Relaxed structures from a DFT study of AlCpCl2 adsorbed on Al-terminated γ-TiAl(110)

They can include metastable forms and reference structures, such as a clean host or a free molecule. Learned potentials proposed many of the starting structures, and made any amorphous part.

A slab (Al49C5Cl2H5Ti36), relaxed in rev-vdW-DF2 with the first 48 atoms held:
97
Lattice="12.1905 0 0 -4.0635 11.2331 0 0 0 25" pbc="T T F"
Al 0 1.404 6
Al 4.064 1.404 6
Al 8.127 1.404 6
Al 0 4.212 6
Al 4.064 4.212 6
Al 8.127 4.212 6
Al 0 7.021 6
Al 4.064 7.021 6
Al 8.127 7.021 6
Al 0 9.829 6
Al 4.064 9.829 6
Al 8.127 9.829 6
Ti 2.032 0 7.404
Ti 6.095 0 7.404
Ti 10.159 0 7.404
Ti 2.032 2.808 7.404
Ti 6.095 2.808 7.404
Ti 10.159 2.808 7.404
Ti -2.032 5.617 7.404
Ti 2.032 5.617 7.404
Ti 6.095 5.617 7.404
Ti -2.032 8.425 7.404
Ti 2.032 8.425 7.404
Ti 6.095 8.425 7.404
Al 0 1.404 8.808
Al 4.064 1.404 8.808
Al 8.127 1.404 8.808
Al 0 4.212 8.808
Al 4.064 4.212 8.808
Al 8.127 4.212 8.808
Al 0 7.021 8.808
Al 4.064 7.021 8.808
Al 8.127 7.021 8.808
Al 0 9.829 8.808
Al 4.064 9.829 8.808
Al 8.127 9.829 8.808
Ti 2.032 0 10.212
Ti 6.095 0 10.212
Ti 10.159 0 10.212
Ti 2.032 2.808 10.212
Ti 6.095 2.808 10.212
Ti 10.159 2.808 10.212
Ti -2.032 5.617 10.212
Ti 2.032 5.617 10.212
Ti 6.095 5.617 10.212
Ti -2.032 8.425 10.212
Ti 2.032 8.425 10.212
Ti 6.095 8.425 10.212
Al 0.003 1.398 11.622
Al 4.077 1.416 11.644
Al 0.005 4.218 11.622
Al 4.078 4.203 11.646
Al 0.001 7.021 11.628
Al 4.068 7.027 11.621
Al 8.122 7.01 11.637
Al 0.001 9.825 11.618
Al 4.064 9.841 11.638
Al 8.125 9.826 11.629
Al 8.114 1.415 11.657
Al 8.112 4.201 11.658
Ti 2.017 2.809 13.018
Ti 10.207 2.808 13.034
Ti -2.028 5.607 13.047
Ti 2.047 5.627 13.031
Ti -2.038 8.414 13.03
Ti 2.029 8.44 13.029
Ti 6.1 8.422 13.038
Ti -2.02 11.223 13.031
Ti 6.089 0.01 13.056
Ti 10.166 0.006 13.051
Ti 6.088 5.611 13.06
Ti 6.075 2.81 13.215
Al 0.006 7.014 14.349
Al 4.053 7.056 14.326
Al -0.015 9.795 14.324
Al 0.033 1.4 14.36
Al 8.159 1.393 14.448
Al 0.033 4.217 14.36
Al 8.129 7.018 14.359
Al 4.067 9.84 14.358
Al 8.134 9.83 14.354
Al 3.96 1.356 14.468
Al 8.16 4.224 14.459
Al 3.96 4.262 14.474
Al 5.875 2.804 15.884
H 10.047 1.583 16.674
H 9.951 4.281 16.66
Cl 4.393 1.13 16.801
Cl 4.361 4.462 16.805
C 9.176 2.185 16.924
C 9.122 3.62 16.905
C 7.95 1.703 17.375
C 7.862 4.019 17.352
H 7.683 0.661 17.545
H 7.517 5.041 17.5
C 7.078 2.833 17.612
H 6.249 2.81 18.324

A slab (Al49C5Cl2H5Ti36), relaxed in rev-vdW-DF2 with the first 48 atoms held:
97
Lattice="12.1905 0 0 -4.0635 11.2331 0 0 0 25" pbc="T T F"
Al 0 1.404 6
Al 4.064 1.404 6
Al 8.127 1.404 6
Al 0 4.212 6
Al 4.064 4.212 6
Al 8.127 4.212 6
Al 0 7.021 6
Al 4.064 7.021 6
Al 8.127 7.021 6
Al 0 9.829 6
Al 4.064 9.829 6
Al 8.127 9.829 6
Ti 2.032 0 7.404
Ti 6.095 0 7.404
Ti 10.159 0 7.404
Ti 2.032 2.808 7.404
Ti 6.095 2.808 7.404
Ti 10.159 2.808 7.404
Ti -2.032 5.617 7.404
Ti 2.032 5.617 7.404
Ti 6.095 5.617 7.404
Ti -2.032 8.425 7.404
Ti 2.032 8.425 7.404
Ti 6.095 8.425 7.404
Al 0 1.404 8.808
Al 4.064 1.404 8.808
Al 8.127 1.404 8.808
Al 0 4.212 8.808
Al 4.064 4.212 8.808
Al 8.127 4.212 8.808
Al 0 7.021 8.808
Al 4.064 7.021 8.808
Al 8.127 7.021 8.808
Al 0 9.829 8.808
Al 4.064 9.829 8.808
Al 8.127 9.829 8.808
Ti 2.032 0 10.212
Ti 6.095 0 10.212
Ti 10.159 0 10.212
Ti 2.032 2.808 10.212
Ti 6.095 2.808 10.212
Ti 10.159 2.808 10.212
Ti -2.032 5.617 10.212
Ti 2.032 5.617 10.212
Ti 6.095 5.617 10.212
Ti -2.032 8.425 10.212
Ti 2.032 8.425 10.212
Ti 6.095 8.425 10.212
Al -0.005 1.393 11.637
Al 4.064 1.404 11.629
Al 8.131 1.41 11.621
Al -0.002 4.209 11.629
Al 4.064 4.209 11.618
Al 8.128 4.224 11.638
Al 0.003 7.014 11.622
Al 4.077 7.032 11.644
Al 0.005 9.835 11.622
Al 4.078 9.819 11.645
Al 8.114 7.031 11.658
Al 8.111 9.817 11.658
Ti 6.111 0.01 13.031
Ti 2.025 2.796 13.03
Ti 6.092 2.823 13.029
Ti 10.164 2.804 13.038
Ti 2.043 5.606 13.03
Ti -1.984 8.425 13.034
Ti 2.017 8.425 13.018
Ti -2.028 11.223 13.048
Ti -2.025 5.623 13.05
Ti 6.089 5.626 13.056
Ti 6.088 11.227 13.06
Ti 6.074 8.425 13.215
Al 4.069 1.396 14.349
Al 8.117 1.439 14.326
Al 4.048 4.178 14.324
Al 0.001 1.4 14.36
Al 0.007 4.213 14.354
Al 8.13 4.223 14.357
Al 0.034 7.016 14.36
Al 0.033 9.833 14.361
Al 3.958 6.972 14.469
Al 8.159 7.008 14.45
Al 8.158 9.839 14.456
Al 3.961 9.878 14.474
Al 5.874 8.417 15.884
H -2.157 7.157 16.666
H -2.228 9.856 16.668
Cl 4.385 6.745 16.8
Cl 4.367 10.077 16.807
C 9.168 7.765 16.917
C -3.062 9.201 16.911
C 7.937 7.292 17.366
C 7.873 9.608 17.361
H 7.66 6.252 17.529
H 7.538 10.633 17.517
C 7.076 8.429 17.613
H 6.248 8.409 18.325

A slab (Al49C5Cl2H5Ti36), relaxed in rev-vdW-DF2 with the first 48 atoms held:
97
Lattice="12.1905 0 0 -4.0635 11.2331 0 0 0 25" pbc="T T F"
Al 0 1.404 6
Al 4.064 1.404 6
Al 8.127 1.404 6
Al 0 4.212 6
Al 4.064 4.212 6
Al 8.127 4.212 6
Al 0 7.021 6
Al 4.064 7.021 6
Al 8.127 7.021 6
Al 0 9.829 6
Al 4.064 9.829 6
Al 8.127 9.829 6
Ti 2.032 0 7.404
Ti 6.095 0 7.404
Ti 10.159 0 7.404
Ti 2.032 2.808 7.404
Ti 6.095 2.808 7.404
Ti 10.159 2.808 7.404
Ti -2.032 5.617 7.404
Ti 2.032 5.617 7.404
Ti 6.095 5.617 7.404
Ti -2.032 8.425 7.404
Ti 2.032 8.425 7.404
Ti 6.095 8.425 7.404
Al 0 1.404 8.808
Al 4.064 1.404 8.808
Al 8.127 1.404 8.808
Al 0 4.212 8.808
Al 4.064 4.212 8.808
Al 8.127 4.212 8.808
Al 0 7.021 8.808
Al 4.064 7.021 8.808
Al 8.127 7.021 8.808
Al 0 9.829 8.808
Al 4.064 9.829 8.808
Al 8.127 9.829 8.808
Ti 2.032 0 10.212
Ti 6.095 0 10.212
Ti 10.159 0 10.212
Ti 2.032 2.808 10.212
Ti 6.095 2.808 10.212
Ti 10.159 2.808 10.212
Ti -2.032 5.617 10.212
Ti 2.032 5.617 10.212
Ti 6.095 5.617 10.212
Ti -2.032 8.425 10.212
Ti 2.032 8.425 10.212
Ti 6.095 8.425 10.212
Al 4.065 1.402 11.635
Al -0.01 4.199 11.642
Al 4.066 4.219 11.636
Al 8.135 4.199 11.646
Al 0.001 7.019 11.623
Al 4.065 7.019 11.636
Al 8.125 7.022 11.616
Al 0 9.833 11.631
Al 4.067 9.828 11.628
Al 8.123 9.836 11.63
Al -0.011 1.416 11.655
Al 8.136 1.414 11.651
Ti 10.156 5.609 13.021
Ti -2.026 8.422 13.018
Ti 2.021 8.42 13.034
Ti 6.101 8.432 13.04
Ti 2.019 0.01 13.056
Ti 6.109 0 13.051
Ti 10.161 0.019 13.073
Ti 2.061 2.811 13.053
Ti 6.079 2.812 13.054
Ti 2.016 5.613 13.056
Ti 6.114 5.619 13.054
Ti 10.14 2.807 13.191
Al -0.009 7.023 14.345
Al 8.14 7.027 14.328
Al 4.054 9.8 14.336
Al 8.139 9.812 14.347
Al 4.069 1.398 14.387
Al 0.02 4.232 14.365
Al 4.071 4.223 14.376
Al 8.095 4.248 14.429
Al 4.066 7.018 14.353
Al -0.005 9.83 14.355
Al 0.091 1.389 14.513
Al 8.021 1.372 14.508
Al 10.125 2.655 15.906
Cl 8.404 1.192 16.822
Cl -0.239 1.439 16.866
H 8.098 6.689 17.029
H -1.438 7.124 17.125
C 8.863 5.921 17.157
C -1.92 6.154 17.243
C 8.615 4.566 17.359
H 7.641 4.09 17.466
C -1.29 4.95 17.51
C 9.897 3.901 17.558
H -0.224 4.799 17.681
H 9.984 3.086 18.287

A slab (Al49C5Cl2H5Ti36), relaxed in rev-vdW-DF2 with the first 48 atoms held:
97
Lattice="12.1905 0 0 -4.0635 11.2331 0 0 0 25" pbc="T T F"
Al 0 1.404 6
Al 4.064 1.404 6
Al 8.127 1.404 6
Al 0 4.212 6
Al 4.064 4.212 6
Al 8.127 4.212 6
Al 0 7.021 6
Al 4.064 7.021 6
Al 8.127 7.021 6
Al 0 9.829 6
Al 4.064 9.829 6
Al 8.127 9.829 6
Ti 2.032 0 7.404
Ti 6.095 0 7.404
Ti 10.159 0 7.404
Ti 2.032 2.808 7.404
Ti 6.095 2.808 7.404
Ti 10.159 2.808 7.404
Ti -2.032 5.617 7.404
Ti 2.032 5.617 7.404
Ti 6.095 5.617 7.404
Ti -2.032 8.425 7.404
Ti 2.032 8.425 7.404
Ti 6.095 8.425 7.404
Al 0 1.404 8.808
Al 4.064 1.404 8.808
Al 8.127 1.404 8.808
Al 0 4.212 8.808
Al 4.064 4.212 8.808
Al 8.127 4.212 8.808
Al 0 7.021 8.808
Al 4.064 7.021 8.808
Al 8.127 7.021 8.808
Al 0 9.829 8.808
Al 4.064 9.829 8.808
Al 8.127 9.829 8.808
Ti 2.032 0 10.212
Ti 6.095 0 10.212
Ti 10.159 0 10.212
Ti 2.032 2.808 10.212
Ti 6.095 2.808 10.212
Ti 10.159 2.808 10.212
Ti -2.032 5.617 10.212
Ti 2.032 5.617 10.212
Ti 6.095 5.617 10.212
Ti -2.032 8.425 10.212
Ti 2.032 8.425 10.212
Ti 6.095 8.425 10.212
Al 4.063 1.402 11.635
Al -0.009 4.198 11.646
Al 4.063 4.219 11.636
Al 8.135 4.2 11.642
Al 0.002 7.021 11.617
Al 4.064 7.019 11.637
Al 8.123 7.02 11.622
Al 0.001 9.832 11.632
Al 4.066 9.832 11.632
Al 8.122 9.833 11.625
Al -0.009 1.415 11.652
Al 8.137 1.415 11.653
Ti 2.021 0.007 13.049
Ti 10.16 5.609 13.018
Ti -2.029 8.42 13.015
Ti 2.024 8.42 13.038
Ti 6.098 8.434 13.038
Ti 6.108 0.003 13.057
Ti 10.154 0.02 13.073
Ti 2.052 2.813 13.056
Ti 6.071 2.81 13.05
Ti 2.011 5.616 13.056
Ti 6.113 5.617 13.056
Ti 10.167 2.806 13.19
Al -0.012 7.027 14.333
Al 8.136 7.022 14.34
Al 4.057 9.809 14.348
Al 8.14 9.805 14.334
Al 4.062 1.398 14.387
Al 0.026 4.244 14.419
Al 4.062 4.224 14.375
Al 8.106 4.236 14.371
Al 4.062 7.019 14.354
Al -0.009 9.827 14.355
Al 0.103 1.375 14.507
Al 8.032 1.386 14.514
Al 10.181 2.654 15.907
Cl -0.274 1.217 16.825
Cl 8.361 1.412 16.861
H -0.131 6.749 17.05
H 9.393 7.089 17.119
C -0.868 5.953 17.175
C 9.907 6.136 17.24
C -0.576 4.61 17.385
H 0.413 4.167 17.499
C 9.314 4.911 17.5
C 10.355 3.899 17.565
H 8.253 4.723 17.662
H 10.286 3.08 18.292

A slab (Al49C5Cl2H5Ti36), relaxed in rev-vdW-DF2 with the first 48 atoms held:
97
Lattice="12.1905 0 0 -4.0635 11.2331 0 0 0 25" pbc="T T F"
Al 0 1.404 6
Al 4.064 1.404 6
Al 8.127 1.404 6
Al 0 4.212 6
Al 4.064 4.212 6
Al 8.127 4.212 6
Al 0 7.021 6
Al 4.064 7.021 6
Al 8.127 7.021 6
Al 0 9.829 6
Al 4.064 9.829 6
Al 8.127 9.829 6
Ti 2.032 0 7.404
Ti 6.095 0 7.404
Ti 10.159 0 7.404
Ti 2.032 2.808 7.404
Ti 6.095 2.808 7.404
Ti 10.159 2.808 7.404
Ti -2.032 5.617 7.404
Ti 2.032 5.617 7.404
Ti 6.095 5.617 7.404
Ti -2.032 8.425 7.404
Ti 2.032 8.425 7.404
Ti 6.095 8.425 7.404
Al 0 1.404 8.808
Al 4.064 1.404 8.808
Al 8.127 1.404 8.808
Al 0 4.212 8.808
Al 4.064 4.212 8.808
Al 8.127 4.212 8.808
Al 0 7.021 8.808
Al 4.064 7.021 8.808
Al 8.127 7.021 8.808
Al 0 9.829 8.808
Al 4.064 9.829 8.808
Al 8.127 9.829 8.808
Ti 2.032 0 10.212
Ti 6.095 0 10.212
Ti 10.159 0 10.212
Ti 2.032 2.808 10.212
Ti 6.095 2.808 10.212
Ti 10.159 2.808 10.212
Ti -2.032 5.617 10.212
Ti 2.032 5.617 10.212
Ti 6.095 5.617 10.212
Ti -2.032 8.425 10.212
Ti 2.032 8.425 10.212
Ti 6.095 8.425 10.212
Al 0.002 1.417 11.622
Al 4.068 1.396 11.638
Al 8.119 1.396 11.648
Al 0.006 4.217 11.632
Al 4.065 4.212 11.629
Al 8.125 4.207 11.643
Al 4.058 7.033 11.625
Al 8.128 6.998 11.63
Al 0 9.822 11.643
Al 8.126 9.827 11.616
Al 0.007 7.032 11.651
Al 4.06 9.838 11.652
Ti 2.002 0.007 13.005
Ti 10.197 0.011 13.04
Ti 2.059 2.814 13.037
Ti 10.165 2.816 13.045
Ti 2.038 5.64 13.02
Ti 6.077 5.612 13.045
Ti -2.079 8.394 13.031
Ti 6.13 8.419 13.02
Ti 6.072 2.783 13.054
Ti -1.995 5.616 13.086
Ti 2.039 8.47 13.127
Ti 1.995 11.202 13.141
Al 0.02 1.416 14.349
Al 4.076 7.033 14.333
Al 8.142 1.403 14.357
Al 0.025 4.201 14.354
Al 4.053 4.229 14.353
Al 8.117 4.202 14.36
Al 8.12 7.002 14.37
Al -0.205 9.833 14.393
Al 8.126 9.826 14.366
Al 4.062 1.393 14.483
Al 0.017 7.022 14.489
Al 4.216 9.838 14.465
Al 1.938 8.96 15.807
H 1.974 0.45 16.686
Cl 0.965 7.105 16.843
C 3.013 0.196 16.882
C 4.102 1.133 16.941
Cl 3.964 9.368 16.899
H 4.002 2.218 16.993
C -0.546 10.148 17.071
C 5.276 0.414 17.222
H -1.127 9.232 17.163
C 0.892 10.258 17.282
H 6.267 0.839 17.376
H 1.417 9.595 17.979
